Relaxed structures from a DFT study of these cases:
- an O vacancy with 2 N in place of 2 O beside it near the interface of amorphous Al2O3 on amorphous InGaZnO4
- an O vacancy near the interface of amorphous Al2O3 on amorphous InGaZnO4

They can include metastable forms and reference structures, such as a clean host or a free molecule. Learned potentials proposed many of the starting structures, and made any amorphous part.

A periodic cell (Al52Ga20In20N2O155Zn20, charge +4, net moment 2 μB), relaxed in r2SCAN:
269
Lattice="11 0 0 0 11 0 0 0 25.6374" pbc="T T T"
Ga 8.249 3.768 0.176
O 7.588 9.484 0.22
O 0.295 9.915 0.23
In 2.615 3.99 0.513
O 5.726 7.197 0.65
Zn 3.548 0.586 0.73
Zn 6.919 0.202 0.754
In 9.43 9.106 1.039
Ga 5.699 5.324 1.101
In 3.62 7.564 1.066
O 1.441 7.748 1.136
O 5.843 3.255 1.178
O 9.023 5.235 1.172
O 3.853 5.428 1.344
In 0.046 6.168 1.254
Zn 0.131 2.893 1.646
O 9.174 3.03 1.645
O 3.358 9.84 1.606
O 0.309 0.981 1.714
O 3.04 2.243 1.689
Zn 1.482 9.667 1.837
O 0.98 4.483 2.239
O 5.794 0.321 2.394
O 8.764 10.649 2.415
O 9.658 7.538 2.521
Ga 5.828 2.163 2.596
O 6.416 5.581 2.876
Zn 8.444 5.88 3.041
Ga 10.34 0.292 3.104
O 4.32 7.734 3.088
Ga 2.861 2.075 3.498
O 0.398 9.748 3.486
In 4.266 9.916 3.509
Zn 8.923 2.928 3.601
O 1.043 6.725 3.687
O 7.251 2.101 3.75
O 4.628 2.72 3.923
Zn 4.992 4.747 3.985
Ga 1.358 4.893 4.037
Ga 10.741 8.002 3.971
In 7.35 10.956 4.113
O 2.908 0.4 4.181
Zn 2.868 7.153 4.229
O 9.404 4.616 4.297
In 6.029 7.372 4.3
O 10.149 1.516 4.467
O 1.663 3.04 4.469
O 6.003 9.436 4.533
O 3.223 5.235 4.62
O 7.94 6.929 4.965
Zn 1.6 10.229 5.035
O 2.94 8.858 5.109
O 8.792 10.095 5.391
O 6.173 4.277 5.55
Ga 5.67 2.485 5.562
Zn 0.195 3.022 5.79
O 10.661 8.171 5.768
O 6.601 0.983 5.932
O 0.884 4.976 5.963
In 8.293 5.043 5.975
O 5.078 6.853 6.137
In 9.778 0.579 6.405
In 2.824 4.156 6.481
In 8.668 8.287 6.541
O 4.125 2.409 6.666
O 0.854 10.83 6.744
Zn 0.28 6.6 6.764
In 3.881 8.334 6.898
O 9.795 2.623 7.095
Zn 2.698 0.99 7.161
O 1.543 2.65 7.345
Zn 5.683 5.412 7.34
O 4.126 10.443 7.31
O 9.383 6.356 7.393
O 1.753 7.746 7.6
In 6.325 10.846 7.612
O 7.049 8.86 7.739
O 7.455 4.412 7.785
Ga 0.856 9.364 7.9
O 8.444 0.423 8.05
O 4.052 4.559 8.182
In 8.079 2.534 8.462
Ga 4.396 2.69 8.636
O 10.149 9.086 8.603
O 6.068 1.873 8.681
In 0.239 3.024 8.934
Zn 8.49 5.553 9.012
O 4.197 8.321 9.014
O 3.305 1.17 9.182
O 6.023 6.136 9.237
Ga 3.867 10.227 9.21
O 1.958 9.802 9.391
Zn 2.295 7.651 9.551
In 6.327 8.187 9.583
O 9.389 3.814 9.708
O 10.994 1.14 9.796
O 5.7 10.352 9.782
In 9.401 10.861 9.832
Ga 10.045 7.911 10.101
Ga 4.696 5.265 10.158
O 8.36 7.124 10.189
Zn 1.698 0.509 10.326
O 1.552 3.87 10.323
O 0.556 6.948 10.353
O 8.09 1.39 10.518
O 4.51 3.42 10.459
Zn 6.135 1.164 10.552
O 3.237 6.377 10.711
Ga 2.907 3.032 11.333
O 9.822 9.392 11.268
In 8.936 2.911 11.633
In 1.419 5.52 11.669
O 3.441 9.262 11.792
O 2.487 1.338 11.886
O 5.478 5.85 11.93
Zn 7.506 6.375 11.867
Ga 4.329 7.448 11.914
O 5.963 8.432 11.971
O 5.3 1.152 12.259
O 8.274 4.705 12.43
Zn 5.029 10.264 12.394
O 10.81 2.934 12.552
O 2.807 4.204 12.752
Ga 9.838 8.81 13.006
O 8.319 7.71 13.202
Ga 2.269 8.866 13.198
O 0.522 7.986 13.273
N 8.033 1.85 13.427
Zn 4.507 4.831 13.363
O 0.248 5.421 13.439
O 3.294 7.196 13.405
Ga 1.661 1.106 13.473
Ga 6.135 1.928 13.669
O 1.304 10.355 13.712
N 0.098 2.057 13.753
Ga 6.729 8.404 13.799
O 6.057 3.754 13.962
Al 7.759 4.319 14.044
O 6.29 10.155 14.087
Al 10.874 3.878 14.154
Al 0.52 6.753 14.545
O 9.539 9.88 14.46
In 9.442 0.967 14.793
O 9.24 3.728 14.931
O 3.083 9.122 15.004
O 7.448 5.702 15.072
Al 3.635 7.43 15.248
O 4.178 5.625 15.319
O 5.71 7.607 15.251
O 2.076 1.034 15.376
O 5.458 1.455 15.394
O 1.945 6.612 15.521
Al 1.888 10.286 15.531
O 10.177 7.161 15.606
O 0.775 4.109 15.74
Al 6.264 10.901 15.682
O 3.126 3.284 15.866
Al 5.835 5.738 15.903
Al 9.812 8.934 15.937
Al 2.53 4.964 15.968
O 7.924 0.244 16.25
Al 1.443 2.471 16.168
Al 8.601 6.502 16.185
O 8.191 8.283 16.363
O 0.4 9.681 16.359
O 10.603 1.867 16.498
Al 4.676 2.701 16.451
Al 9.666 3.435 16.745
O 5.769 4.098 16.807
O 5.522 9.764 16.797
Al 6.515 8.258 16.963
O 8.913 5.07 17.229
O 3.864 7.692 17.224
O 8.061 2.735 17.353
O 6.703 6.417 17.39
O 2.71 10.405 17.43
Al 7.267 4.264 17.712
O 2.457 5.19 17.749
Al 7.929 1.055 17.824
Al 4.101 9.365 17.76
O 4.292 1.853 17.958
O 1.619 2.462 17.992
Al 0.907 9.611 18.069
Al 2.715 6.852 18.306
Al 2.683 1.036 18.413
O 10.425 3.503 18.473
O 1.412 8 18.509
O 10.217 9.112 18.646
O 6.498 0.497 18.663
Al 10.917 1.754 18.696
Al 1.18 4.317 18.683
O 6.756 8.503 18.733
O 9.375 0.787 18.792
O 0.948 0.196 18.883
O 0.151 5.764 18.881
Al 9.484 5.062 19.231
Al 7.224 6.803 19.184
O 8.969 6.836 19.293
Al 10.721 7.455 19.29
O 7.496 4.738 19.382
Al 5.166 1.476 19.525
O 4.496 9.361 19.559
Al 9.474 10.286 19.733
Al 6.371 9.947 19.811
O 3.461 6.703 19.903
O 3.379 0.875 20.024
O 1.929 4.214 20.33
O 5.948 6.379 20.343
O 0.507 1.923 20.455
O 6.009 2.788 20.462
O 7.981 10.171 20.543
Al 4.836 7.754 20.693
Al 0.974 0.193 20.809
Al 6.16 4.617 20.814
O 5.596 0.324 20.913
O 9.812 4.698 20.943
O 2.048 9.757 20.88
O 0.123 7.471 21.008
Al 3.769 10.384 21.041
Al 2.981 5.468 21.066
O 10.434 10.403 21.148
O 6.178 8.784 21.424
Al 1.334 3.006 21.517
O 4.4 4.558 21.64
Al 6.616 1.649 21.841
Al 0.082 5.786 21.844
Al 1.654 8.177 21.794
O 3.637 8.302 21.965
O 1.863 6.292 22.149
O 8.277 2.338 22.248
Al 7.571 9.606 22.167
O 7.204 4.858 22.304
Al 8.882 4.192 22.387
O 2.716 2.455 22.524
O 1.008 0.478 22.597
O 0.486 4.012 22.654
O 3.882 10.93 22.816
Al 4.165 3.368 22.937
Al 10.592 10.234 22.928
O 9.05 9.068 23.013
O 7.02 0.119 23.05
O 9.802 5.941 23.096
O 5.627 2.385 23.155
O 0.751 8.84 23.29
Al 2.489 0.866 23.357
O 5.032 6.461 23.551
Al 4.168 7.939 23.608
Al 6.581 5.783 23.692
Al 9.303 7.459 23.786
Al 5.371 10.851 23.788
Al 8.681 1.679 23.862
O 9.982 0.516 24.209
O 9.321 3.557 24.182
O 7.601 7.157 24.206
O 5.401 9.13 24.231
Al 0.113 3.958 24.348
O 4.076 3.484 24.702
O 2.854 8.07 24.745
O 2.162 0.559 25.015
Al 1.07 8.393 25.023
Al 5.702 2.634 25.052
O 6.698 4.65 25.095
O 7.539 1.986 25.228
Al 6.582 8.226 25.198
O 5.223 0.817 25.283
O 0.568 2.579 25.334
O 1.003 5.157 25.263
O 10.28 7.637 25.268
Al 0.435 0.751 25.495

A periodic cell (Al52Ga20In20N2O155Zn20, charge +3, net moment 1 μB), relaxed in r2SCAN:
269
Lattice="11 0 0 0 11 0 0 0 25.6374" pbc="T T T"
O 7.588 9.506 0.236
Ga 8.319 3.791 0.342
O 0.296 9.938 0.25
In 2.598 3.979 0.535
Zn 7.024 0.294 0.743
Zn 3.579 0.581 0.731
O 5.711 7.197 0.651
Ga 5.709 5.32 1.097
O 8.997 5.363 1.115
In 3.596 7.541 1.081
In 9.429 9.115 1.058
O 5.873 3.262 1.198
In 10.98 6.169 1.212
O 1.419 7.748 1.15
O 3.858 5.412 1.365
O 9.109 2.692 1.623
O 3.358 9.841 1.612
O 3.109 2.241 1.69
Zn 0.012 2.922 1.659
O 0.433 0.998 1.762
Zn 1.48 9.68 1.855
O 0.961 4.486 2.226
O 5.839 0.327 2.389
O 8.779 10.671 2.427
O 9.659 7.588 2.548
Ga 5.79 2.164 2.601
O 6.411 5.59 2.88
Zn 8.466 5.859 2.962
Ga 10.354 0.347 3.082
O 4.312 7.733 3.093
Ga 2.845 2.073 3.483
Zn 8.863 2.93 3.515
O 0.396 9.778 3.505
In 4.277 9.917 3.503
O 1.038 6.739 3.732
O 7.162 2.158 3.845
O 4.598 2.741 3.928
Zn 4.968 4.755 3.962
Ga 1.337 4.9 4.022
Ga 10.744 8.032 3.985
In 7.355 10.97 4.111
O 2.939 0.413 4.203
Zn 2.865 7.161 4.245
O 9.394 4.591 4.274
In 6.05 7.369 4.269
O 10.125 1.528 4.485
O 1.66 3.043 4.461
O 6.014 9.434 4.52
O 3.206 5.24 4.621
O 7.952 6.936 4.969
Zn 1.608 10.251 5.023
O 2.945 8.877 5.109
O 8.779 10.085 5.395
Ga 5.73 2.489 5.509
O 6.159 4.307 5.545
Zn 0.167 3.011 5.754
O 10.673 8.191 5.795
In 8.292 5.047 5.943
O 6.626 0.976 5.962
O 0.866 4.952 5.961
O 5.089 6.868 6.111
In 9.777 0.566 6.395
In 2.821 4.123 6.447
In 8.665 8.278 6.532
O 4.166 2.408 6.652
Zn 0.28 6.587 6.744
O 0.855 10.834 6.739
In 3.904 8.343 6.881
Zn 2.732 0.987 7.127
O 9.824 2.605 7.134
O 1.557 2.626 7.332
Zn 5.681 5.401 7.288
O 4.146 10.445 7.31
O 9.384 6.352 7.396
O 1.772 7.737 7.576
In 6.342 10.844 7.627
O 7.065 8.862 7.749
O 7.475 4.387 7.759
Ga 0.854 9.344 7.855
O 8.463 0.42 8.059
O 4.05 4.561 8.165
In 8.086 2.526 8.471
Ga 4.415 2.688 8.604
O 10.158 9.097 8.6
O 6.079 1.866 8.702
In 0.219 3.006 8.905
Zn 8.475 5.538 9.001
O 4.218 8.321 9.004
O 3.324 1.17 9.176
O 6.044 6.132 9.178
Ga 3.882 10.224 9.205
O 1.964 9.805 9.358
Zn 2.307 7.678 9.517
In 6.35 8.172 9.578
O 9.373 3.796 9.755
O 5.71 10.342 9.797
In 9.421 10.868 9.833
O 10.993 1.175 9.894
Ga 4.707 5.273 10.094
Ga 10.033 7.91 10.078
O 8.359 7.106 10.198
Zn 1.719 0.517 10.285
O 1.524 3.847 10.31
O 0.561 6.97 10.302
O 4.52 3.433 10.434
O 8.091 1.371 10.529
Zn 6.135 1.163 10.565
O 3.249 6.389 10.667
Ga 2.922 3.051 11.294
O 9.793 9.383 11.256
In 1.443 5.545 11.575
In 8.837 2.906 11.684
O 3.469 9.27 11.757
O 2.51 1.363 11.858
O 5.484 5.86 11.869
Zn 7.533 6.347 11.903
Ga 4.349 7.45 11.88
O 5.987 8.429 11.976
O 5.279 1.139 12.263
Zn 5.09 10.25 12.361
O 8.299 4.72 12.502
O 2.774 4.227 12.71
O 10.799 2.92 12.778
Ga 9.828 8.831 12.996
O 8.338 7.698 13.23
O 0.549 8.066 13.224
Ga 2.316 8.891 13.171
Zn 4.484 4.85 13.304
O 0.234 5.548 13.307
O 3.323 7.211 13.383
Ga 1.765 1.092 13.463
N 10.97 1.734 13.45
N 7.978 2.183 13.601
Ga 6.115 1.944 13.664
O 1.346 10.366 13.708
Ga 6.737 8.383 13.806
O 5.912 3.775 13.979
Al 7.74 4.088 14.07
Al 10.836 4.12 14.146
O 6.324 10.138 14.092
Al 0.578 6.83 14.467
O 9.528 9.894 14.46
In 9.251 0.984 14.753
O 9.367 3.989 15.037
O 3.098 9.128 14.995
O 7.423 5.578 15.077
Al 3.651 7.43 15.242
O 5.724 7.576 15.242
O 2.088 1.05 15.338
O 4.171 5.629 15.317
O 5.446 1.414 15.404
O 0.947 4.069 15.505
O 1.957 6.614 15.479
O 10.217 7.153 15.53
Al 1.892 10.284 15.53
Al 6.248 10.869 15.689
O 3.17 3.262 15.924
Al 2.573 4.952 15.923
Al 5.831 5.673 15.885
Al 9.802 8.914 15.917
Al 8.667 6.406 16.049
Al 1.474 2.476 16.16
O 7.904 0.201 16.286
O 10.595 1.943 16.321
O 8.208 8.177 16.34
O 0.397 9.668 16.349
Al 4.705 2.661 16.469
Al 9.63 3.44 16.761
O 5.759 4.06 16.83
O 5.527 9.715 16.793
Al 6.527 8.194 16.953
O 3.827 7.691 17.21
O 8.043 2.751 17.34
O 8.906 5.107 17.289
O 6.613 6.367 17.426
O 2.707 10.411 17.413
Al 7.247 4.312 17.724
O 2.393 5.195 17.71
Al 7.921 1.067 17.83
Al 4.097 9.353 17.752
O 4.292 1.823 17.981
O 1.595 2.432 17.977
Al 0.884 9.607 18.067
Al 2.687 6.85 18.292
Al 2.684 1.024 18.423
O 10.439 3.494 18.45
O 1.386 7.998 18.51
O 6.5 0.501 18.666
Al 1.16 4.339 18.7
O 6.77 8.497 18.717
O 10.198 9.122 18.654
O 9.392 0.811 18.777
Al 10.938 1.765 18.767
O 0.947 0.187 18.895
O 0.122 5.771 18.908
Al 7.207 6.801 19.194
Al 9.451 5.083 19.262
Al 10.694 7.467 19.32
O 7.498 4.726 19.408
O 8.947 6.85 19.371
Al 5.169 1.475 19.546
O 4.49 9.353 19.547
Al 9.477 10.308 19.744
Al 6.371 9.937 19.801
O 3.446 6.695 19.884
O 3.345 0.88 20.048
O 1.93 4.21 20.327
O 5.932 6.367 20.349
O 0.523 1.927 20.479
O 6.021 2.774 20.483
O 7.978 10.192 20.54
Al 4.827 7.747 20.691
Al 1.004 0.186 20.824
Al 6.16 4.61 20.84
O 5.571 0.305 20.901
O 2.066 9.745 20.89
O 9.817 4.681 20.957
O 0.124 7.482 21.027
Al 2.982 5.47 21.065
Al 3.786 10.393 21.051
O 10.444 10.425 21.154
O 6.185 8.774 21.394
Al 1.349 3.013 21.541
O 4.394 4.554 21.638
Al 1.66 8.181 21.815
Al 6.624 1.637 21.883
Al 0.079 5.791 21.858
O 3.645 8.274 21.978
O 1.861 6.29 22.147
Al 7.561 9.606 22.164
O 8.289 2.342 22.284
O 7.205 4.867 22.322
Al 8.883 4.208 22.42
O 2.728 2.469 22.545
O 1.028 0.492 22.599
O 0.496 4.023 22.667
O 3.886 10.926 22.825
Al 10.596 10.26 22.945
O 6.968 0.093 23.025
Al 4.172 3.391 22.966
O 9.05 9.087 23.008
O 9.787 5.956 23.093
O 5.633 2.413 23.159
O 0.764 8.868 23.297
Al 2.505 0.874 23.37
O 5.026 6.426 23.565
Al 4.17 7.909 23.628
Al 6.589 5.774 23.733
Al 9.287 7.475 23.792
Al 5.363 10.836 23.82
Al 8.751 1.769 23.919
O 10.015 0.551 24.227
O 9.348 3.573 24.217
O 7.586 7.181 24.205
O 5.391 9.113 24.243
Al 0.133 3.97 24.367
O 4.087 3.502 24.726
O 2.846 8.056 24.753
O 2.179 0.562 25.024
Al 1.063 8.408 25.037
Al 5.743 2.663 25.058
O 6.72 4.627 25.116
O 7.533 1.98 25.209
O 10.286 7.679 25.247
Al 6.584 8.242 25.227
O 5.229 0.833 25.285
O 1.02 5.185 25.251
O 0.61 2.604 25.363
Al 0.47 0.773 25.54

A periodic cell (Al52Ga20In20N2O155Zn20, charge +2), relaxed in r2SCAN:
269
Lattice="11 0 0 0 11 0 0 0 25.6374" pbc="T T T"
O 7.587 9.501 0.242
O 0.304 9.932 0.244
Ga 8.319 3.775 0.329
In 2.591 3.965 0.521
Zn 7.007 0.29 0.716
Zn 3.58 0.57 0.719
O 5.714 7.193 0.661
Ga 5.704 5.311 1.093
O 8.99 5.345 1.117
In 3.593 7.527 1.079
In 9.43 9.107 1.058
O 5.86 3.25 1.195
In 10.974 6.157 1.216
O 1.413 7.737 1.156
O 3.852 5.399 1.355
O 9.101 2.675 1.618
Zn 0.003 2.91 1.648
O 3.361 9.827 1.601
O 3.1 2.23 1.681
O 0.434 0.986 1.756
Zn 1.483 9.671 1.852
O 0.952 4.468 2.225
O 5.842 0.306 2.378
O 8.791 10.648 2.437
Ga 5.795 2.143 2.593
O 9.648 7.572 2.552
O 6.399 5.568 2.882
Zn 8.458 5.838 2.962
Ga 10.367 0.327 3.08
O 4.302 7.711 3.092
Ga 2.834 2.047 3.471
Zn 8.862 2.9 3.511
O 0.4 9.754 3.509
In 4.279 9.893 3.493
O 1.025 6.713 3.727
O 7.163 2.126 3.842
O 4.59 2.704 3.917
Zn 4.955 4.721 3.959
Ga 1.326 4.871 4.022
Ga 10.735 8.011 3.988
In 7.36 10.94 4.106
O 2.923 0.378 4.17
Zn 2.852 7.132 4.234
O 9.378 4.565 4.27
In 6.038 7.338 4.271
O 10.126 1.496 4.489
O 1.651 3.011 4.457
O 6.015 9.404 4.508
O 3.194 5.212 4.618
O 7.937 6.902 4.975
Zn 1.617 10.223 5.032
O 2.944 8.841 5.11
O 8.771 10.042 5.401
Ga 5.7 2.446 5.508
O 6.137 4.263 5.535
Zn 0.159 2.98 5.766
O 10.658 8.142 5.798
O 6.586 0.922 5.946
In 8.268 5.005 5.94
O 0.852 4.921 5.954
O 5.091 6.839 6.119
In 9.792 0.521 6.395
In 2.801 4.086 6.451
In 8.656 8.233 6.546
O 4.136 2.357 6.642
O 0.854 10.772 6.749
Zn 0.258 6.543 6.756
In 3.878 8.293 6.888
O 9.804 2.568 7.125
Zn 2.695 0.959 7.173
O 1.524 2.593 7.334
Zn 5.657 5.362 7.298
O 4.11 10.403 7.314
O 9.361 6.293 7.404
O 1.761 7.684 7.593
In 6.322 10.781 7.613
O 7.44 4.335 7.743
O 7.075 8.806 7.794
Ga 0.854 9.296 7.888
O 8.447 0.354 8.024
O 4.04 4.523 8.139
In 8.061 2.457 8.425
Ga 4.412 2.669 8.588
O 10.159 8.99 8.616
O 6.063 1.811 8.672
In 0.2 2.95 8.95
Zn 8.416 5.482 9.006
O 4.21 8.27 9.002
O 3.318 1.146 9.205
O 6.07 6.084 9.201
Ga 3.858 10.181 9.207
O 1.961 9.749 9.384
Zn 2.334 7.598 9.534
In 6.332 8.131 9.627
O -0.001 1.027 9.714
O 9.277 3.693 9.758
O 5.682 10.294 9.768
In 9.4 10.76 9.796
Ga 10.067 7.818 10.123
O 1.601 3.818 10.241
Ga 4.789 5.234 10.204
Zn 1.691 0.451 10.34
O 0.608 6.891 10.347
O 8.401 6.999 10.269
O 4.573 3.389 10.416
Zn 6.072 1.092 10.538
O 8.031 1.195 10.507
O 3.324 6.357 10.714
Ga 2.961 2.962 11.268
O 9.833 9.319 11.262
In 1.512 5.456 11.608
In 8.717 2.727 11.656
O 3.435 9.251 11.793
O 2.408 1.337 11.892
O 5.587 5.852 11.931
Ga 4.361 7.448 11.938
Zn 7.641 6.266 12.014
O 5.967 8.46 11.982
O 5.233 1.147 12.243
O 10.73 2.871 12.277
Zn 5.007 10.264 12.438
O 2.878 4.179 12.644
O 8.633 4.664 12.677
Ga 9.851 8.835 13.027
O 8.331 7.709 13.248
Ga 2.251 8.908 13.192
O 0.541 8 13.266
Zn 4.453 4.901 13.413
O 0.406 5.39 13.421
O 3.322 7.186 13.418
Ga 1.534 1.217 13.486
Ga 6.076 1.943 13.65
N 7.947 2.17 13.619
Al 10.32 4.073 13.595
N 0.008 2.274 13.673
O 1.27 10.422 13.681
Ga 6.727 8.414 13.816
O 5.925 3.785 13.921
O 6.284 10.17 14.092
Al 7.713 4.064 14.169
O 9.518 9.94 14.445
Al 0.567 6.741 14.521
In 9.361 1.087 14.78
O 3.035 9.151 14.975
O 9.359 4.074 15.054
O 7.372 5.609 15.077
O 5.697 7.624 15.242
Al 3.631 7.459 15.271
O 2.009 1.105 15.352
O 5.397 1.456 15.387
O 4.148 5.655 15.386
O 10.189 7.182 15.508
Al 1.851 10.347 15.504
O 1.942 6.64 15.554
Al 6.258 10.932 15.687
O 3.065 3.336 15.87
Al 5.807 5.727 15.945
Al 9.788 8.948 15.903
Al 8.654 6.424 16.034
Al 2.502 5.019 16.106
Al 1.383 2.538 16.206
O 7.917 0.254 16.253
O 8.19 8.21 16.314
O 0.38 9.696 16.345
O 10.594 1.933 16.39
Al 4.632 2.72 16.438
O 0.749 4.242 16.388
Al 9.868 3.609 16.734
O 5.771 4.07 16.816
O 5.536 9.778 16.794
Al 6.522 8.248 16.96
O 3.844 7.768 17.221
O 8.137 2.79 17.278
O 8.906 5.168 17.295
O 6.584 6.435 17.435
O 2.703 10.451 17.405
Al 7.3 4.27 17.697
Al 7.964 1.129 17.796
Al 4.107 9.426 17.756
O 2.6 5.271 17.864
O 4.275 1.868 17.953
O 1.595 2.418 18.032
Al 0.878 9.632 18.058
Al 2.674 1.042 18.425
Al 2.747 6.939 18.356
Al 1.141 4.385 18.516
O 1.411 8.047 18.534
O 6.527 0.561 18.646
O 10.392 3.508 18.553
O 10.191 9.126 18.638
O 6.795 8.543 18.722
O 9.394 0.817 18.787
Al 10.926 1.795 18.791
O 0.114 5.816 18.828
O 0.938 0.184 18.924
Al 7.214 6.823 19.181
Al 9.468 5.093 19.254
Al 10.695 7.479 19.307
O 7.482 4.741 19.382
O 8.946 6.866 19.404
Al 5.179 1.512 19.514
O 4.512 9.399 19.552
Al 9.482 10.315 19.734
Al 6.389 9.983 19.791
O 3.38 0.902 20.03
O 3.468 6.784 19.952
O 1.874 4.265 20.274
O 5.953 6.405 20.361
O 0.508 1.91 20.518
O 6.016 2.806 20.473
O 7.988 10.221 20.547
Al 4.851 7.779 20.73
Al 0.989 0.181 20.837
Al 6.165 4.637 20.814
O 5.598 0.345 20.891
O 2.085 9.767 20.904
O 9.817 4.721 20.963
Al 2.963 5.479 21.027
O 0.15 7.483 21.012
Al 3.798 10.426 21.042
O 10.442 10.396 21.159
O 6.191 8.812 21.417
Al 1.343 3.063 21.485
O 4.382 4.573 21.616
Al 1.682 8.185 21.809
Al 6.621 1.663 21.86
Al 0.092 5.803 21.852
O 3.66 8.317 22.009
O 1.878 6.299 22.157
Al 7.576 9.633 22.163
O 8.288 2.357 22.272
O 7.205 4.877 22.316
Al 8.887 4.222 22.408
O 2.71 2.482 22.512
O 1.021 0.455 22.623
O 0.501 4.035 22.66
O 3.898 10.964 22.816
Al 4.16 3.4 22.936
Al 10.6 10.244 22.948
O 6.982 0.116 23.035
O 9.047 9.089 23.023
O 5.63 2.431 23.147
O 9.805 5.963 23.106
O 0.759 8.842 23.3
Al 2.499 0.893 23.355
O 5.033 6.441 23.58
Al 4.17 7.92 23.642
Al 6.59 5.774 23.728
Al 9.289 7.475 23.795
Al 5.369 10.847 23.808
Al 8.739 1.762 23.9
O 10.004 0.548 24.231
O 9.345 3.572 24.211
O 7.59 7.174 24.217
O 5.388 9.128 24.261
Al 0.129 3.973 24.353
O 4.073 3.501 24.704
O 2.845 8.054 24.766
O 2.184 0.578 25.015
Al 5.735 2.675 25.041
Al 1.061 8.396 25.037
O 6.708 4.62 25.112
O 7.528 1.987 25.199
Al 6.581 8.238 25.229
O 5.23 0.841 25.277
O 1.014 5.181 25.255
O 10.279 7.675 25.261
O 0.604 2.604 25.356
Al 0.47 0.769 25.524
